Relaxed structures from a DFT study of SiClN(CH3)2 adsorbed on Si-terminated C54-TiSi2(111)

They can include metastable forms and reference structures, such as a clean host or a free molecule. Learned potentials proposed many of the starting structures, and made any amorphous part.

A slab (C2ClH6NSi49Ti24), relaxed in rev-vdW-DF2 with the first 30 atoms held:
83
Lattice="11.8869 0 0 -3.2621 11.4608 0 0 0 25" pbc="T T F"
Si 0.07 2.651 6
Si 6.014 2.651 6
Si 2.945 6.471 6
Si 8.889 6.471 6
Si -0.123 10.292 6
Si 5.82 10.292 6
Si 3.042 1.896 6.934
Si 8.986 1.896 6.934
Si -0.026 5.716 6.934
Si 5.917 5.716 6.934
Si 2.849 9.536 6.934
Si 8.792 9.536 6.934
Ti 5.072 0.384 7.256
Ti 11.016 0.384 7.256
Ti 2.004 4.204 7.256
Ti 7.947 4.204 7.256
Ti -1.065 8.024 7.256
Ti 4.879 8.024 7.256
Ti -0.968 3.448 8.19
Ti 4.975 3.448 8.19
Ti 1.907 7.269 8.19
Ti 7.85 7.269 8.19
Ti -1.162 11.089 8.19
Ti 4.782 11.089 8.19
Si 1.062 1.936 8.512
Si 7.005 1.936 8.512
Si 3.937 5.757 8.512
Si 9.88 5.757 8.512
Si 0.868 9.577 8.512
Si 6.812 9.577 8.512
Si 6.852 5.05 9.428
Si 3.991 1.198 9.461
Si 9.948 1.204 9.46
Si 0.935 5.04 9.458
Si -2.145 8.845 9.454
Si 3.801 8.85 9.458
Si 8.854 3.446 9.712
Si 2.929 3.454 9.734
Si -0.155 7.276 9.736
Si 5.796 7.288 9.724
Si 2.722 11.09 9.733
Si 8.677 11.093 9.729
Si -0.017 2.721 10.527
Si 5.894 2.707 10.526
Si 2.829 6.517 10.543
Si -0.25 10.329 10.55
Si 5.7 10.339 10.543
Si 8.745 6.53 10.568
Ti 1.989 1.176 11.142
Ti 7.934 1.176 11.116
Ti -1.073 5.007 11.126
Ti 4.879 5.012 11.148
Ti 1.804 8.819 11.129
Ti 7.734 8.837 11.097
Ti 4.928 0.434 11.911
Ti 10.89 0.437 11.898
Ti 1.865 4.284 11.882
Ti 7.788 4.263 11.891
Ti -1.245 8.045 11.915
Ti 4.764 8.075 11.9
Si 3.629 10.378 12.247
Si 9.77 2.713 12.275
Si 3.804 2.759 12.263
Si 0.743 6.576 12.275
Si 6.802 6.6 12.254
Si -2.316 10.37 12.256
Si 0.221 2.608 12.893
Si 6.122 2.595 12.871
Si 3.082 6.442 12.902
Si 0.011 10.213 12.912
Si 5.958 10.27 12.907
Si 9.144 6.264 13.046
Si 8.548 3.825 14.149
H -0.553 4.807 14.722
N 9.293 5.359 14.89
C -1.223 5.299 15.441
H 7.359 6.074 15.414
H -0.858 6.324 15.617
Cl 8.451 2.531 15.798
C 8.372 6.031 15.841
H 8.724 7.059 16.023
H -1.221 4.736 16.388
H 8.338 5.476 16.792

A slab (C2ClH6NSi49Ti24), relaxed in rev-vdW-DF2 with the first 30 atoms held:
83
Lattice="11.8869 0 0 -3.2621 11.4608 0 0 0 25" pbc="T T F"
Si 0.07 2.651 6
Si 6.014 2.651 6
Si 2.945 6.471 6
Si 8.889 6.471 6
Si -0.123 10.292 6
Si 5.82 10.292 6
Si 3.042 1.896 6.934
Si 8.986 1.896 6.934
Si -0.026 5.716 6.934
Si 5.917 5.716 6.934
Si 2.849 9.536 6.934
Si 8.792 9.536 6.934
Ti 5.072 0.384 7.256
Ti 11.016 0.384 7.256
Ti 2.004 4.204 7.256
Ti 7.947 4.204 7.256
Ti -1.065 8.024 7.256
Ti 4.879 8.024 7.256
Ti -0.968 3.448 8.19
Ti 4.975 3.448 8.19
Ti 1.907 7.269 8.19
Ti 7.85 7.269 8.19
Ti -1.162 11.089 8.19
Ti 4.782 11.089 8.19
Si 1.062 1.936 8.512
Si 7.005 1.936 8.512
Si 3.937 5.757 8.512
Si 9.88 5.757 8.512
Si 0.868 9.577 8.512
Si 6.812 9.577 8.512
Si 3.974 1.228 9.43
Si 9.942 1.209 9.465
Si 0.922 5.032 9.452
Si 6.878 5.027 9.459
Si -2.145 8.841 9.453
Si 3.816 8.845 9.462
Si 2.917 3.469 9.726
Si 8.867 3.45 9.736
Si -0.156 7.273 9.718
Si 5.808 7.271 9.74
Si 2.708 11.077 9.733
Si 8.681 11.097 9.728
Si -0.054 2.704 10.544
Si 5.895 2.682 10.538
Si 2.829 6.519 10.544
Si 5.74 10.342 10.519
Si 8.765 6.521 10.552
Si -0.257 10.375 10.563
Ti 1.985 1.206 11.102
Ti 7.944 1.162 11.15
Ti -1.077 5.003 11.125
Ti 4.873 5.001 11.127
Ti 1.787 8.824 11.095
Ti 7.761 8.835 11.159
Ti 10.916 0.443 11.897
Ti 4.889 0.462 11.913
Ti 1.846 4.273 11.893
Ti 7.817 4.263 11.899
Ti -1.193 8.078 11.894
Ti 4.745 8.078 11.902
Si 3.789 2.773 12.24
Si 0.766 6.571 12.227
Si 9.76 2.736 12.269
Si 6.704 6.569 12.266
Si -2.18 10.42 12.278
Si 3.571 10.325 12.36
Si 0.215 2.608 12.905
Si 6.124 2.636 12.893
Si 3.112 6.399 12.899
Si 9.04 6.432 12.919
Si 5.925 10.303 12.878
Si 0.164 10.04 12.998
Si 2.149 11.251 14.187
H 2.155 8.298 14.758
N 0.923 10.013 14.879
H 2.85 0.135 15.368
C 1.41 8.735 15.436
H 0.567 8.033 15.54
C -0.05 10.65 15.801
Cl 6.498 0.332 15.901
H -0.908 9.976 15.947
H 1.871 8.909 16.421
H 0.428 10.856 16.771

A slab (C2ClH6NSi49Ti24), relaxed in rev-vdW-DF2 with the first 30 atoms held:
83
Lattice="11.8869 0 0 -3.2621 11.4608 0 0 0 25" pbc="T T F"
Si 0.07 2.651 6
Si 6.014 2.651 6
Si 2.945 6.471 6
Si 8.889 6.471 6
Si -0.123 10.292 6
Si 5.82 10.292 6
Si 3.042 1.896 6.934
Si 8.986 1.896 6.934
Si -0.026 5.716 6.934
Si 5.917 5.716 6.934
Si 2.849 9.536 6.934
Si 8.792 9.536 6.934
Ti 5.072 0.384 7.256
Ti 11.016 0.384 7.256
Ti 2.004 4.204 7.256
Ti 7.947 4.204 7.256
Ti -1.065 8.024 7.256
Ti 4.879 8.024 7.256
Ti -0.968 3.448 8.19
Ti 4.975 3.448 8.19
Ti 1.907 7.269 8.19
Ti 7.85 7.269 8.19
Ti -1.162 11.089 8.19
Ti 4.782 11.089 8.19
Si 1.062 1.936 8.512
Si 7.005 1.936 8.512
Si 3.937 5.757 8.512
Si 9.88 5.757 8.512
Si 0.868 9.577 8.512
Si 6.812 9.577 8.512
Si 6.855 5.053 9.44
Si 3.987 1.204 9.454
Si 9.942 1.212 9.459
Si 0.927 5.034 9.454
Si -2.142 8.849 9.457
Si 3.796 8.855 9.456
Si 2.921 3.455 9.729
Si 8.852 3.455 9.729
Si -0.149 7.275 9.733
Si 5.788 7.285 9.723
Si 2.72 11.094 9.729
Si 8.673 11.094 9.736
Si -0.027 2.712 10.526
Si 5.902 2.716 10.548
Si 2.817 6.522 10.537
Si 8.774 6.512 10.543
Si -0.254 10.334 10.546
Si 5.703 10.334 10.54
Ti 1.991 1.183 11.137
Ti 7.929 1.171 11.11
Ti -1.067 5.003 11.126
Ti 4.852 5.006 11.123
Ti 1.795 8.824 11.126
Ti 7.739 8.818 11.128
Ti 4.917 0.434 11.905
Ti 10.881 0.447 11.897
Ti 1.858 4.279 11.888
Ti 7.815 4.255 11.945
Ti -1.209 8.088 11.897
Ti 4.731 8.093 11.889
Si 9.746 2.733 12.22
Si 6.68 6.573 12.204
Si 3.813 2.763 12.25
Si 0.732 6.574 12.277
Si -2.326 10.384 12.263
Si 3.614 10.387 12.253
Si 6.131 2.516 12.894
Si 0.186 2.617 12.887
Si 3.067 6.446 12.894
Si 9.011 6.448 12.905
Si 0.009 10.241 12.911
Si 5.945 10.271 12.9
Si 7.921 3.685 14.388
H 5.679 5.302 14.481
Cl 8.947 2.118 15.356
C 6.069 5.4 15.503
N 7.183 4.486 15.725
H 6.366 6.454 15.66
H 5.249 5.163 16.203
C 7.593 4.446 17.123
H 8.468 3.804 17.259
H 7.84 5.464 17.473
H 6.773 4.06 17.753

A slab (C2ClH6NSi49Ti24), relaxed in rev-vdW-DF2 with the first 30 atoms held:
83
Lattice="11.8869 0 0 -3.2621 11.4608 0 0 0 25" pbc="T T F"
Si 0.07 2.651 6
Si 6.014 2.651 6
Si 2.945 6.471 6
Si 8.889 6.471 6
Si -0.123 10.292 6
Si 5.82 10.292 6
Si 3.042 1.896 6.934
Si 8.986 1.896 6.934
Si -0.026 5.716 6.934
Si 5.917 5.716 6.934
Si 2.849 9.536 6.934
Si 8.792 9.536 6.934
Ti 5.072 0.384 7.256
Ti 11.016 0.384 7.256
Ti 2.004 4.204 7.256
Ti 7.947 4.204 7.256
Ti -1.065 8.024 7.256
Ti 4.879 8.024 7.256
Ti -0.968 3.448 8.19
Ti 4.975 3.448 8.19
Ti 1.907 7.269 8.19
Ti 7.85 7.269 8.19
Ti -1.162 11.089 8.19
Ti 4.782 11.089 8.19
Si 1.062 1.936 8.512
Si 7.005 1.936 8.512
Si 3.937 5.757 8.512
Si 9.88 5.757 8.512
Si 0.868 9.577 8.512
Si 6.812 9.577 8.512
Si 9.918 1.226 9.429
Si 3.989 1.204 9.467
Si 0.931 5.031 9.46
Si 6.861 5.032 9.453
Si -2.137 8.852 9.47
Si 3.797 8.853 9.451
Si 2.918 3.448 9.737
Si 8.862 3.463 9.733
Si -0.141 7.273 9.74
Si 5.792 7.286 9.726
Si 2.732 11.097 9.718
Si 8.681 11.085 9.75
Si -0.052 2.686 10.527
Si 5.886 2.705 10.542
Si 2.821 6.524 10.544
Si 8.77 6.522 10.536
Si -0.232 10.325 10.49
Si 5.723 10.368 10.626
Ti 7.918 1.195 11.1
Ti -1.081 4.995 11.127
Ti 4.86 5.005 11.129
Ti 1.807 8.828 11.142
Ti 7.76 8.831 11.138
Ti 1.978 1.15 11.167
Ti 4.966 0.445 11.89
Ti 10.858 0.48 11.861
Ti 1.865 4.261 11.903
Ti 7.789 4.274 11.891
Ti -1.214 8.096 11.896
Ti 4.725 8.055 11.909
Si 6.701 6.564 12.232
Si 3.714 10.411 12.228
Si 3.808 2.733 12.265
Si 9.71 2.751 12.252
Si 0.732 6.568 12.257
Si -2.485 10.298 12.688
Si -0.065 10.309 12.806
Si 0.168 2.644 12.876
Si 6.154 2.606 12.902
Si 3.064 6.411 12.912
Si 9.039 6.41 12.889
Si 6.035 9.955 13.032
Si 7.498 11.385 14.245
N -2.91 10.367 14.716
H 8.02 8.481 14.86
H 1.52 0.673 14.953
C 8.751 9.082 15.415
H -2.187 8.525 15.477
H -0.969 10.628 15.532
C -1.921 11.178 15.469
Cl 10.02 0.655 16.064
H 8.371 9.273 16.432
H -2.294 11.378 16.485

A slab (C2ClH6NSi49Ti24), relaxed in rev-vdW-DF2 with the first 30 atoms held:
83
Lattice="11.8869 0 0 -3.2621 11.4608 0 0 0 25" pbc="T T F"
Si 0.07 2.651 6
Si 6.014 2.651 6
Si 2.945 6.471 6
Si 8.889 6.471 6
Si -0.123 10.292 6
Si 5.82 10.292 6
Si 3.042 1.896 6.934
Si 8.986 1.896 6.934
Si -0.026 5.716 6.934
Si 5.917 5.716 6.934
Si 2.849 9.536 6.934
Si 8.792 9.536 6.934
Ti 5.072 0.384 7.256
Ti 11.016 0.384 7.256
Ti 2.004 4.204 7.256
Ti 7.947 4.204 7.256
Ti -1.065 8.024 7.256
Ti 4.879 8.024 7.256
Ti -0.968 3.448 8.19
Ti 4.975 3.448 8.19
Ti 1.907 7.269 8.19
Ti 7.85 7.269 8.19
Ti -1.162 11.089 8.19
Ti 4.782 11.089 8.19
Si 1.062 1.936 8.512
Si 7.005 1.936 8.512
Si 3.937 5.757 8.512
Si 9.88 5.757 8.512
Si 0.868 9.577 8.512
Si 6.812 9.577 8.512
Si 0.912 5.053 9.44
Si 3.998 1.212 9.459
Si 9.93 1.204 9.454
Si 6.871 5.034 9.453
Si 3.801 8.849 9.457
Si -2.147 8.855 9.456
Si 2.909 3.455 9.728
Si 8.865 3.455 9.729
Si -0.155 7.285 9.723
Si 5.794 7.274 9.732
Si 2.73 11.094 9.736
Si 8.664 11.094 9.73
Si -0.041 2.715 10.547
Si 5.917 2.712 10.526
Si 2.831 6.512 10.543
Si 8.761 6.522 10.538
Si -0.241 10.334 10.54
Si 5.689 10.334 10.546
Ti 1.985 1.171 11.11
Ti 7.935 1.183 11.137
Ti -1.091 5.006 11.124
Ti 4.877 5.003 11.126
Ti 1.795 8.818 11.128
Ti 7.738 8.824 11.125
Ti 4.938 0.446 11.897
Ti 10.861 0.435 11.905
Ti 1.873 4.255 11.945
Ti 7.801 4.279 11.888
Ti -1.212 8.093 11.889
Ti 4.735 8.088 11.897
Si 3.804 2.733 12.219
Si 0.738 6.572 12.202
Si 9.756 2.763 12.251
Si 6.676 6.574 12.277
Si -2.33 10.387 12.254
Si 3.617 10.383 12.263
Si 0.185 2.521 12.894
Si 6.13 2.616 12.887
Si 3.068 6.449 12.904
Si 9.012 6.443 12.895
Si 5.952 10.242 12.91
Si 0.002 10.27 12.899
Si 1.993 3.674 14.385
H -0.203 5.353 14.51
Cl 2.985 2.077 15.341
C 0.202 5.436 15.527
N 1.296 4.494 15.732
H 0.526 6.482 15.686
H -0.616 5.216 16.236
C 1.726 4.442 17.123
H 2.589 3.78 17.246
H 2.002 5.454 17.471
H 0.907 4.074 17.765
